Relaxed structures from a DFT study of interstitial Si in SiO2 (P3221)

They can include metastable forms and reference structures, such as a clean host or a free molecule. Learned potentials proposed many of the starting structures, and made any amorphous part.

A periodic cell (O96Si49, charge +4), relaxed in r2SCAN:
145
Lattice="-12.2978 4.2601 0 -2.4596 -12.7802 0 7.3787 4.2601 10.8319" pbc="T T T"
Si -14.642 -8.305 0.019
Si -8.449 -6.317 0.015
Si -3.7 -6.271 0.034
Si -6.092 -10.469 0.068
Si -1.186 -2.052 0.062
O -6.996 -6.072 0.634
O -4.612 -1.807 0.634
O -2.216 -5.985 0.671
O -11.752 -5.603 0.716
O -9.628 -1.917 0.729
O -7.044 2.587 0.68
O -12.005 2.861 0.679
O -4.663 -10.179 0.768
O -12.208 -2.865 0.922
O -2.473 -11.468 1.132
O -7.091 -2.462 1.129
O -9.561 1.899 1.068
O -9.469 -6.746 1.196
O -2.182 -2.382 1.221
O -4.628 1.781 1.208
O -4.592 -6.819 1.251
Si -1.299 -6.556 1.838
Si -3.791 -10.864 1.931
Si -6.069 -6.574 1.861
Si -10.872 -6.39 1.88
Si -8.489 -2.301 1.873
Si -3.712 -2.291 1.871
Si -6.086 2.016 1.851
Si -10.89 2.147 1.882
O -11.639 -7.727 2.328
O 0.7 -3.472 2.319
O -1.686 -7.973 2.446
O -4.118 -3.733 2.45
O -6.641 0.61 2.404
O -6.622 -7.956 2.473
O -8.935 -3.699 2.522
O -1.996 0.587 2.518
O -0.823 -5.457 2.859
O -6.044 -5.439 3.007
O -8.523 -1.117 2.956
O 1.392 -0.996 3.004
O -6.045 3.092 3.049
O -3.386 -9.828 3.07
O -10.808 -5.385 3.132
O -3.731 -1.226 3.073
Si -5.093 -4.302 3.632
Si -0.071 -4.208 3.572
Si -7.566 0.03 3.592
Si -9.935 4.426 3.621
Si -2.579 -8.579 3.681
Si -7.564 -8.53 3.657
Si -9.853 -4.23 3.748
Si -2.832 -0.065 3.743
O -3.541 -7.393 4.171
O -1.117 -3.169 4.198
O -5.995 -3.101 4.222
O -8.505 1.199 4.194
O -8.49 -7.352 4.262
O -10.751 -3.014 4.297
O 1.466 1.271 4.347
O -3.726 1.078 4.427
O 0.929 -4.77 4.694
O -8.939 3.751 4.677
O -4.187 -4.926 4.817
O -1.805 -0.695 4.816
O -6.643 -0.597 4.756
O -4.167 3.653 4.832
O -1.616 -9.049 4.882
O -8.956 -4.837 4.933
Si -8.523 2.339 5.344
Si -3.608 -6.319 5.385
Si 1.405 -6.135 5.438
Si -1.218 -2.078 5.402
Si -6.073 -1.97 5.373
Si -8.486 -6.284 5.472
Si -3.665 2.282 5.506
Si 1.363 2.349 5.548
O -2.14 -6.044 5.986
O 0.234 -1.796 6.029
O -4.609 -1.691 6.01
O -2.16 2.509 6.048
O -7.049 2.567 5.967
O -7.005 -6.12 6.086
O -9.487 -1.585 6.185
O 2.792 2.601 6.264
O -4.549 -6.951 6.543
O 0.349 -6.652 6.542
O -2.21 -2.657 6.549
O 2.753 -2.372 6.51
O -7.036 -2.482 6.572
O 0.304 1.798 6.641
O -7.023 5.992 6.648
O -4.611 1.876 6.761
Si -3.666 -2.332 7.143
Si -6.002 -6.73 7.179
Si -1.131 -6.493 7.166
Si 1.289 -2.238 7.175
Si -6.151 2.063 7.191
Si -1.161 2.083 7.235
Si -8.454 -2.195 7.259
Si 3.834 1.967 7.323
O -6.72 0.66 7.745
O -1.612 -7.891 7.823
O -9.027 -3.605 7.849
O -4.38 -3.631 7.77
O 0.826 -3.642 7.83
O -4.155 4.689 7.811
O 3.282 0.587 7.925
O -1.774 0.743 7.933
O -1.104 -5.377 8.335
O 1.313 -1.118 8.343
O -5.877 -5.725 8.442
O -3.491 -1.271 8.379
O -6.19 3.126 8.438
O -1.102 3.192 8.404
O 4.024 -5.515 8.578
O 4.057 2.996 8.597
Si 2.346 -8.444 9
Si -5.066 -4.442 8.952
Si -0.134 -4.261 8.975
Si -2.495 -0.184 8.976
Si 2.258 -0.012 9.029
Si -7.5 0.079 9.019
Si -5.108 4.172 8.978
Si -0.089 4.306 9.002
O 1.336 1.162 9.634
O -6.252 -3.598 9.736
O -1.07 -3.132 9.652
O 3.804 -3.139 9.714
O -1.013 5.449 9.669
O 1.47 -7.409 9.804
O -5.846 5.392 9.781
O -3.71 0.743 9.872
O 0.792 -4.895 10.141
O -4.009 -4.806 10.104
O -6.318 -0.258 10.133
O -4.179 3.449 10.12
O -1.582 -0.654 10.186
O 3.141 -0.644 10.233
O 0.84 3.677 10.162
O 6.017 3.786 10.212
Si -4.931 -0.08 10.824
Si -3.606 2.175 10.823
Si 1.305 2.276 10.799
Si -1.061 6.597 10.788

A periodic cell (O96Si49, charge +2), relaxed in r2SCAN:
145
Lattice="-12.2978 4.2601 0 -2.4596 -12.7802 0 7.3787 4.2601 10.8319" pbc="T T T"
Si -11.027 -1.981 0.042
Si -1.252 -1.976 0.013
O -2.205 -6.166 0.356
O -12.13 2.873 0.467
O -4.647 -10.311 0.575
O -7.072 -6.058 0.632
O -12.002 -5.96 0.643
O -4.594 -1.872 0.633
O -9.588 -1.715 0.754
O -7.203 2.421 0.826
O -9.743 1.731 0.926
O -2.172 -11.014 1.119
O -9.544 -6.783 1.144
O -4.618 -6.81 1.137
O -4.661 1.775 1.122
O -12.065 -2.38 1.218
O -7.071 -2.401 1.234
O -2.101 -2.632 1.441
Si -11.143 2.164 1.555
Si -3.635 -10.765 1.75
Si -1.309 -6.484 1.657
Si -6.075 -6.573 1.791
Si -11 -6.521 1.778
Si -8.548 -2.264 1.847
O 0.242 -3.417 1.9
Si -3.729 -2.23 1.917
Si -6.063 1.994 1.873
O -11.556 -7.908 2.389
O -1.692 0.641 2.435
O -6.602 -7.939 2.46
O -1.746 -7.793 2.46
O -9.029 -3.629 2.52
O -1.53 -5.17 2.619
O -4.132 -3.618 2.589
Si -1.178 -3.625 2.6
O -6.472 0.583 2.598
O 1.294 -1.131 2.831
O -3.586 -9.628 2.891
O -5.995 -5.442 2.946
O -10.91 -5.429 2.963
O -3.596 -1.044 2.97
O -5.982 3.088 3.049
O -8.472 -1.099 3.07
Si -10.029 4.224 3.526
Si -2.654 -8.516 3.587
Si -9.997 -4.301 3.642
Si -2.633 0.098 3.625
Si -10.119 0.217 3.649
Si -7.521 -8.512 3.659
Si -5.105 -4.339 3.685
Si -7.329 -0.104 3.741
O -1.338 -2.973 4.035
O -8.478 -7.373 4.276
O -3.607 -7.436 4.301
O -10.953 -3.16 4.271
O -6.058 -3.207 4.321
O 1.334 1.044 4.252
O -3.572 1.234 4.257
O -8.44 0.915 4.453
O -9.06 3.484 4.6
O -1.681 -9.193 4.682
O -9.076 -4.897 4.819
O -4.168 -4.939 4.839
O 1.462 -4.88 4.826
O -1.716 -0.536 4.799
O -6.525 -0.757 4.93
O -4.135 3.707 4.857
Si -1.19 -1.968 5.319
Si 1.293 2.223 5.36
Si 1.495 -6.377 5.49
Si -8.535 -6.273 5.458
Si -3.637 -6.328 5.471
Si -5.988 -2.161 5.548
Si -8.515 2.268 5.474
Si -3.605 2.315 5.467
O 0.343 -1.891 5.819
O 2.785 2.45 5.932
O -4.495 -1.857 6.041
O -7.043 2.505 6.033
O -2.16 -6.07 6.055
O -7.072 -5.997 6.082
O -9.344 -2.232 6.138
O -2.137 2.526 6.086
O -4.628 -6.814 6.647
O 0.348 -6.592 6.574
O -2.052 -2.514 6.564
O 2.754 -2.444 6.611
O -4.601 1.775 6.626
O 0.324 1.766 6.57
O -7.077 6.006 6.631
O -6.884 -2.694 6.775
Si 1.232 -2.244 7.137
Si -1.127 -6.489 7.217
Si -3.501 -2.288 7.246
Si -6.07 1.998 7.244
Si -1.121 2.027 7.24
Si 3.72 2.007 7.168
Si -6.084 -6.494 7.262
Si -8.371 -2.52 7.385
O 0.741 -3.614 7.816
O -6.644 0.619 7.842
O 3.166 0.653 7.85
O -1.546 -7.914 7.85
O -4.026 -3.665 7.883
O -1.661 0.667 7.911
O -4.235 4.95 7.922
O -8.873 -3.838 8.173
O 1.2 -1.05 8.223
O 3.699 3.196 8.264
O 3.883 -5.525 8.385
O -5.964 -5.367 8.412
O -1.121 -5.379 8.39
O -3.475 -1.141 8.381
O -6.058 3.126 8.399
O -1.012 3.15 8.396
Si -5.013 -4.222 9.032
Si -0.184 -4.218 8.999
Si -7.569 -0.043 8.997
Si 2.186 0.001 8.956
Si -0.055 4.289 9.006
Si 2.159 -8.551 9.075
Si -2.587 0.023 9.064
Si -5.121 4.255 9.061
O 3.652 -3.233 9.548
O 1.282 -7.304 9.58
O -5.949 -3.055 9.636
O -1.121 -3.064 9.618
O -0.975 5.466 9.608
O -3.549 1.131 9.747
O 1.284 1.129 9.686
O -6.094 5.337 9.808
O 3.091 -0.716 10.086
O -4.083 -4.821 10.215
O 0.745 -4.815 10.184
O -6.618 -0.568 10.195
O -1.655 -0.575 10.242
O -4.133 3.645 10.175
O 0.844 3.671 10.213
O 5.182 3.474 10.404
Si 3.647 -2.101 10.694
Si 1.255 -6.219 10.787
Si -6.071 -1.956 10.814
Si -1.161 -1.994 10.827
Si 1.287 2.257 10.83
Si -1.171 6.531 10.795

A periodic cell (O96Si49, charge +1, net moment 1 μB), relaxed in r2SCAN:
145
Lattice="-12.2978 4.2601 0 -2.4596 -12.7802 0 7.3787 4.2601 10.8319" pbc="T T T"
Si -6.08 -10.528 0.028
Si -1.172 -1.943 0.036
Si -8.504 -6.314 0.071
Si -13.163 -6.631 0.399
O -2.264 -5.904 0.479
O -7.015 -6.002 0.597
O -12.315 -2.938 0.624
O -4.697 -1.858 0.641
O -6.996 2.536 0.608
O -4.625 -10.251 0.668
O -12.012 2.561 0.676
O -9.863 -1.825 0.92
O -7.259 -2.383 1.03
O -9.49 1.856 1.028
O -11.879 -7.179 1.155
O -4.595 -6.674 1.184
O -2.19 -2.49 1.165
O -4.587 1.663 1.181
O -2.197 -11.047 1.258
O -9.301 -6.887 1.358
Si -1.286 -6.505 1.593
Si -6.066 -6.484 1.821
Si -3.661 -2.289 1.801
Si -6.042 1.988 1.798
Si -10.886 2.16 1.76
Si -3.663 -10.767 1.855
Si -8.611 -2.243 1.876
Si -10.68 -6.862 2.174
O -6.533 -7.893 2.439
O -1.817 -7.797 2.361
O -6.668 0.642 2.422
O -8.95 -3.668 2.536
O -4.144 -3.668 2.488
O -1.745 0.637 2.479
O -11.306 0.817 2.532
O -0.701 -5.396 2.56
O -10.718 3.381 2.792
O -10.862 -5.413 2.875
O -3.611 -1.153 2.947
O -3.57 -9.639 3.013
O -6.059 -5.37 2.994
O -8.514 -1.108 3.009
O -5.906 3.091 2.969
O -8.416 4.742 3.251
Si -0.001 -4.254 3.487
Si -7.425 -8.552 3.614
Si -2.656 -8.454 3.6
Si -9.943 -4.314 3.634
Si -5.119 -4.232 3.65
Si -2.635 -0.066 3.626
Si -7.578 0.058 3.616
Si -9.876 4.29 3.811
O -1.103 -3.278 4.147
O -10.927 -3.191 4.239
O -8.514 1.214 4.248
O 1.504 1.309 4.162
O -8.337 -7.419 4.304
O -3.581 -7.321 4.266
O -6.047 -3.061 4.269
O -3.552 1.029 4.365
O -1.608 -9.006 4.698
O 0.837 -4.94 4.671
O -1.631 -0.759 4.691
O -3.993 3.597 4.741
O -9.053 -4.953 4.809
O -4.207 -4.846 4.835
O -6.631 -0.54 4.778
O 2.781 -0.76 5.155
Si -1.142 -2.159 5.326
Si 1.334 -6.298 5.374
Si -6.078 -1.913 5.415
Si 1.396 2.4 5.352
Si -8.486 -6.312 5.463
Si -3.63 -6.218 5.452
Si -8.654 2.199 5.521
Si -3.6 2.208 5.459
O -2.143 -5.966 6.027
O 0.316 -1.981 5.99
O -9.497 -1.809 5.998
O -4.587 -1.657 5.981
O -7.182 2.648 6.017
O 2.848 2.626 6.018
O -7.049 -6.02 6.127
O -2.167 2.371 6.17
O -2.179 -2.628 6.473
O 0.389 1.86 6.491
O -4.58 -6.746 6.649
O 0.324 -6.71 6.56
O -7.027 -2.36 6.65
O -4.71 1.831 6.572
O -7.053 5.961 6.604
O 2.776 -2.746 6.706
Si -3.597 -2.23 7.119
Si -1.144 -6.499 7.186
Si 1.289 -2.345 7.235
Si -8.525 -2.197 7.228
Si -1.031 1.963 7.236
Si -6.172 2.127 7.158
Si 3.789 2.054 7.209
Si -6.043 -6.511 7.287
O -1.663 -7.92 7.747
O -4.245 -3.536 7.788
O 3.17 0.71 7.842
O -6.8 0.762 7.752
O -8.974 -3.586 7.906
O -1.342 0.515 7.903
O -4.094 4.88 7.94
O 0.737 -3.667 7.959
O -3.392 -1.085 8.249
O 1.334 -1.1 8.272
O -6 -5.381 8.44
O -1.115 -5.446 8.413
O 3.695 -5.292 8.361
O -1.005 3.077 8.408
O -6.078 3.199 8.366
O 3.894 3.169 8.369
Si 4.446 -3.977 8.878
Si 2.346 -8.464 9.035
Si -5.031 -4.227 9.008
Si -2.412 -0.034 8.969
Si 2.183 0.091 8.954
Si -5.125 4.309 9.038
Si -0.082 4.277 8.967
Si -0.21 -4.297 9.093
O 3.475 -2.834 9.468
O -3.262 1.276 9.465
O 1.389 -7.318 9.637
O 1.206 1.221 9.567
O -1.025 5.412 9.604
O -1.155 -3.14 9.713
O -6.012 5.477 9.682
O -5.929 -3.129 9.805
O -3.95 -4.847 10.023
O 0.886 3.742 10.145
O 3.059 -0.426 10.221
O -6.945 -0.032 10.193
O -4.282 3.601 10.248
O 5.688 3.706 10.242
O 0.705 -4.883 10.286
O -1.783 -0.692 10.307
Si -5.373 -0.22 10.519
Si -3.641 2.218 10.699
Si -1.049 6.563 10.735
Si 3.597 -1.839 10.75
Si 1.237 2.302 10.775
